Relaxed surfaces of FeBiPd6 (P4/mmm)

Miller indices refer to the conventional cell with roughly a = 4.0 Å, c = 8.0 Å. A slab's termination, or an adsorbate's site, needn't be the most stable one. Unless it was free, the lattice is the bulk crystal's, which may come from another functional.

A (001) slab (2 Bi, 2 Fe and 12 Pd atoms, net moment 0.6 μB), relaxed in r2SCAN with the first 8 atoms held:
16
Lattice="3.9958 0 0 0 3.9958 0 0 0 28.1723" pbc="T T F"
Fe 0 0 11.189
Pd 1.998 1.998 11.189
Pd 1.998 0 13.024
Pd 0 1.998 13.024
Bi 0 0 15.148
Pd 1.998 1.998 15.148
Pd 1.998 0 17.272
Pd 0 1.998 17.272
Bi 0 0 7.202
Pd 1.998 1.998 7.4
Pd 1.998 0 9.367
Pd 0 1.998 9.367
Pd 1.998 1.998 19.096
Fe 0 0 19.204
Pd 1.998 0 20.887
Pd 0 1.998 20.887

A (112) slab (10 Bi, 10 Fe and 60 Pd atoms), relaxed in r2SCAN:
80
Lattice="5.6509 0 0 0 19.4554 0 0 0 23.8269" pbc="T T F"
Bi 0 3.233 7.185
Bi 0 12.961 7.185
Pd 1.437 0.643 7.3
Pd 4.214 0.643 7.3
Pd 2.825 3.282 7.324
Pd 1.437 10.37 7.3
Pd 4.214 10.37 7.3
Pd 2.825 13.01 7.324
Pd 1.422 5.767 7.43
Pd 4.229 5.767 7.43
Pd 0 8.043 7.392
Pd 1.422 15.495 7.43
Pd 4.229 15.495 7.43
Pd 0 17.77 7.392
Fe 2.825 8.024 7.548
Fe 2.825 17.751 7.548
Bi 2.825 1.603 9.546
Bi 2.825 11.33 9.546
Pd 0 1.627 9.569
Fe 0 6.432 9.581
Pd 1.406 8.769 9.591
Pd 4.245 8.769 9.591
Pd 0 11.355 9.569
Fe 0 16.16 9.581
Pd 1.406 18.497 9.591
Pd 4.245 18.497 9.591
Pd 1.398 4.122 9.686
Pd 4.253 4.122 9.686
Pd 2.825 6.431 9.652
Pd 1.398 13.85 9.686
Pd 4.253 13.85 9.686
Pd 2.825 16.159 9.652
Pd 0 4.804 11.913
Fe 2.825 4.804 11.913
Pd 1.414 7.117 11.86
Pd 4.237 7.117 11.86
Bi 0 9.668 11.913
Pd 2.825 9.668 11.913
Pd 0 14.531 11.913
Fe 2.825 14.531 11.913
Pd 1.414 16.845 11.86
Pd 4.237 16.845 11.86
Bi 0 19.395 11.913
Pd 2.825 19.395 11.913
Pd 1.414 2.49 11.967
Pd 4.237 2.49 11.967
Pd 1.414 12.218 11.967
Pd 4.237 12.218 11.967
Pd 1.398 5.485 14.141
Pd 4.253 5.485 14.141
Pd 1.398 15.213 14.141
Pd 4.253 15.213 14.141
Pd 1.406 0.838 14.236
Pd 4.245 0.838 14.236
Fe 0 3.175 14.246
Pd 2.825 3.176 14.175
Pd 1.406 10.566 14.236
Pd 4.245 10.566 14.236
Fe 0 12.903 14.246
Pd 2.825 12.904 14.175
Pd 0 7.981 14.258
Bi 2.825 8.005 14.281
Pd 0 17.708 14.258
Bi 2.825 17.733 14.281
Fe 2.825 1.584 16.279
Fe 2.825 11.311 16.279
Pd 0 1.565 16.435
Pd 1.422 3.84 16.397
Pd 4.229 3.84 16.397
Pd 0 11.292 16.435
Pd 1.422 13.568 16.397
Pd 4.229 13.568 16.397
Pd 2.825 6.325 16.503
Pd 1.437 8.965 16.527
Pd 4.214 8.965 16.527
Pd 2.825 16.053 16.503
Pd 1.437 18.692 16.527
Pd 4.214 18.692 16.527
Bi 0 6.374 16.642
Bi 0 16.102 16.642

A (113) slab (12 Bi, 12 Fe and 72 Pd atoms, net moment 0.8 μB), relaxed in r2SCAN:
96
Lattice="5.6509 0 0 0 23.1985 0 0 0 26.0324" pbc="T T F"
Bi 0 2.989 7.301
Pd 2.825 2.897 7.49
Pd 1.423 5.294 7.874
Pd 4.228 5.294 7.874
Pd 1.409 16.831 7.992
Pd 4.242 16.831 7.992
Pd 0 7.499 8.27
Pd 2.825 19.059 8.266
Fe 2.825 7.48 8.42
Fe 0 18.928 8.45
Pd 1.44 9.764 8.607
Pd 4.211 9.764 8.607
Pd 1.375 21.307 8.641
Pd 4.276 21.307 8.641
Bi 2.825 0.516 8.965
Pd 0 0.735 9.015
Bi 0 12.309 8.963
Pd 2.825 12.276 9.155
Pd 1.419 14.665 9.718
Pd 4.231 14.665 9.718
Pd 1.394 3.162 9.825
Pd 4.257 3.162 9.825
Fe 0 5.429 10.114
Fe 2.825 16.933 10.147
Pd 2.825 5.437 10.158
Pd 0 16.908 10.264
Pd 1.406 7.726 10.573
Pd 4.245 7.726 10.573
Pd 1.419 19.248 10.575
Pd 4.232 19.248 10.575
Bi 2.825 10.23 11.018
Pd 0 10.276 10.998
Bi 0 21.794 11.018
Pd 2.825 21.749 11.116
Pd 1.429 1.016 11.556
Pd 4.222 1.016 11.556
Pd 1.4 12.679 11.655
Pd 4.251 12.679 11.655
Pd 2.825 14.952 12.042
Fe 2.825 3.325 12.131
Fe 0 14.912 12.051
Pd 0 3.261 12.155
Pd 1.408 5.58 12.443
Pd 4.243 5.58 12.443
Pd 1.413 17.226 12.523
Pd 4.238 17.226 12.523
Bi 0 8.132 12.991
Pd 2.825 8.068 13.024
Pd 0 19.747 13.009
Bi 2.825 19.682 13.041
Pd 1.412 10.588 13.509
Pd 4.239 10.588 13.509
Pd 1.417 22.235 13.59
Pd 4.234 22.235 13.59
Fe 0 1.291 13.902
Pd 2.825 1.355 13.877
Pd 0 12.862 13.99
Fe 2.825 12.902 13.981
Pd 1.426 15.136 14.378
Pd 4.225 15.136 14.378
Pd 1.396 3.6 14.476
Pd 4.254 3.6 14.476
Pd 0 6.066 14.916
Bi 2.825 6.02 15.014
Pd 2.825 17.538 15.034
Bi 0 17.585 15.014
Pd 1.406 8.567 15.457
Pd 4.245 8.567 15.457
Pd 1.42 20.089 15.459
Pd 4.231 20.089 15.459
Pd 2.825 10.906 15.768
Fe 0 10.882 15.886
Pd 0 22.378 15.874
Fe 2.825 22.385 15.919
Pd 1.432 1.454 16.208
Pd 4.219 1.454 16.208
Pd 1.406 13.15 16.314
Pd 4.245 13.15 16.314
Pd 0 15.539 16.877
Pd 2.825 3.881 17.018
Bi 0 4.1 17.068
Bi 2.825 15.505 17.069
Pd 1.451 6.508 17.392
Pd 4.2 6.508 17.392
Pd 1.385 18.051 17.426
Pd 4.266 18.051 17.426
Fe 2.825 8.886 17.582
Fe 0 20.334 17.613
Pd 0 8.756 17.767
Pd 2.825 20.316 17.762
Pd 1.417 10.983 18.04
Pd 4.234 10.983 18.04
Pd 1.402 22.521 18.158
Pd 4.249 22.521 18.158
Pd 0 1.719 18.542
Bi 2.825 1.627 18.731

A (111) slab (8 Bi, 8 Fe and 48 Pd atoms), relaxed in r2SCAN:
64
Lattice="5.6509 0 0 0 16.8141 0 0 0 25.1044" pbc="T T F"
Pd 2.825 7.36 7.429
Fe 0 7.289 7.537
Pd 1.4 5.148 7.934
Pd 4.251 5.148 7.934
Pd 1.388 13.89 8.235
Pd 4.263 13.89 8.235
Bi 2.825 2.645 8.33
Pd 0 2.738 8.52
Bi 0 11.381 8.488
Pd 2.825 11.401 8.589
Pd 1.389 8.87 9.103
Pd 4.261 8.87 9.103
Pd 1.389 0.152 9.155
Pd 4.262 0.152 9.155
Fe 2.825 6.496 9.813
Pd 0 6.544 9.858
Fe 0 14.946 10.133
Pd 2.825 14.928 10.223
Pd 1.421 4.288 10.531
Pd 4.23 4.288 10.531
Pd 1.403 12.681 10.7
Pd 4.248 12.681 10.7
Pd 2.825 1.809 10.989
Bi 0 1.742 11.064
Pd 0 10.24 11.195
Bi 2.825 10.224 11.187
Pd 1.42 7.765 11.794
Pd 4.231 7.765 11.794
Pd 1.405 16.305 12.017
Pd 4.245 16.305 12.017
Fe 0 5.52 12.447
Pd 2.825 5.519 12.489
Pd 0 14.003 12.618
Fe 2.825 14.001 12.66
Pd 1.42 3.217 13.089
Pd 4.231 3.217 13.089
Pd 1.406 11.757 13.313
Pd 4.245 11.757 13.313
Bi 0 9.298 13.92
Pd 2.825 9.281 13.911
Bi 2.825 0.966 14.043
Pd 0 0.899 14.118
Pd 1.422 6.841 14.407
Pd 4.228 6.841 14.407
Pd 1.405 15.233 14.575
Pd 4.246 15.233 14.575
Pd 0 4.594 14.883
Fe 2.825 4.575 14.974
Pd 2.825 12.978 15.248
Fe 0 13.026 15.294
Pd 1.437 2.556 15.952
Pd 4.214 2.556 15.952
Pd 1.436 10.652 16.004
Pd 4.215 10.652 16.004
Pd 0 8.12 16.518
Bi 2.825 8.141 16.619
Pd 2.825 16.783 16.587
Bi 0 0.063 16.777
Pd 1.438 5.632 16.872
Pd 4.213 5.632 16.872
Pd 1.426 14.374 17.173
Pd 4.225 14.374 17.173
Fe 2.825 12.233 17.57
Pd 0 12.162 17.677

A (001) slab (8 Bi, 8 Fe and 48 Pd atoms), relaxed in r2SCAN:
64
Lattice="5.6509 0 0 0 11.3017 0 0 0 30.2961" pbc="T T F"
Bi 2.825 2.974 7.378
Bi 0 11.153 7.378
Pd 2.825 0.206 7.477
Pd 0 2.619 7.477
Pd 1.399 4.295 9.281
Pd 4.252 4.295 9.281
Pd 1.426 9.832 9.281
Pd 4.225 9.832 9.281
Pd 1.413 1.413 9.53
Pd 4.238 1.413 9.53
Pd 1.413 7.064 9.48
Pd 4.238 7.064 9.48
Fe 2.825 2.929 11.173
Pd 0 2.991 11.193
Pd 2.825 5.55 11.201
Fe 0 5.686 11.156
Fe 2.825 8.441 11.156
Pd 0 8.577 11.201
Pd 2.825 11.136 11.193
Fe 0 11.198 11.173
Pd 1.413 1.413 12.909
Pd 4.238 1.413 12.909
Pd 1.413 7.064 12.985
Pd 4.238 7.064 12.985
Pd 1.413 4.254 13.111
Pd 4.238 4.254 13.111
Pd 1.413 9.873 13.111
Pd 4.238 9.873 13.111
Pd 2.825 0.086 15.119
Pd 0 2.74 15.119
Bi 2.825 2.834 15.12
Bi 0 11.294 15.12
Bi 0 5.643 15.176
Pd 2.825 5.736 15.177
Pd 0 8.391 15.177
Bi 2.825 8.485 15.176
Pd 1.413 4.222 17.185
Pd 4.238 4.222 17.185
Pd 1.413 9.905 17.185
Pd 4.238 9.905 17.185
Pd 1.413 1.413 17.311
Pd 4.238 1.413 17.311
Pd 1.413 7.064 17.387
Pd 4.238 7.064 17.387
Fe 0 0.035 19.14
Fe 2.825 2.79 19.14
Pd 0 2.926 19.095
Fe 0 5.547 19.123
Pd 2.825 5.485 19.103
Pd 0 8.642 19.103
Fe 2.825 8.58 19.123
Pd 2.825 11.201 19.095
Pd 1.413 1.413 20.817
Pd 4.238 1.413 20.817
Pd 1.413 7.064 20.766
Pd 4.238 7.064 20.766
Pd 1.426 4.181 21.015
Pd 4.225 4.181 21.015
Pd 1.399 9.946 21.015
Pd 4.252 9.946 21.015
Pd 2.825 5.857 22.819
Pd 0 8.27 22.819
Bi 0 5.502 22.918
Bi 2.825 8.625 22.918
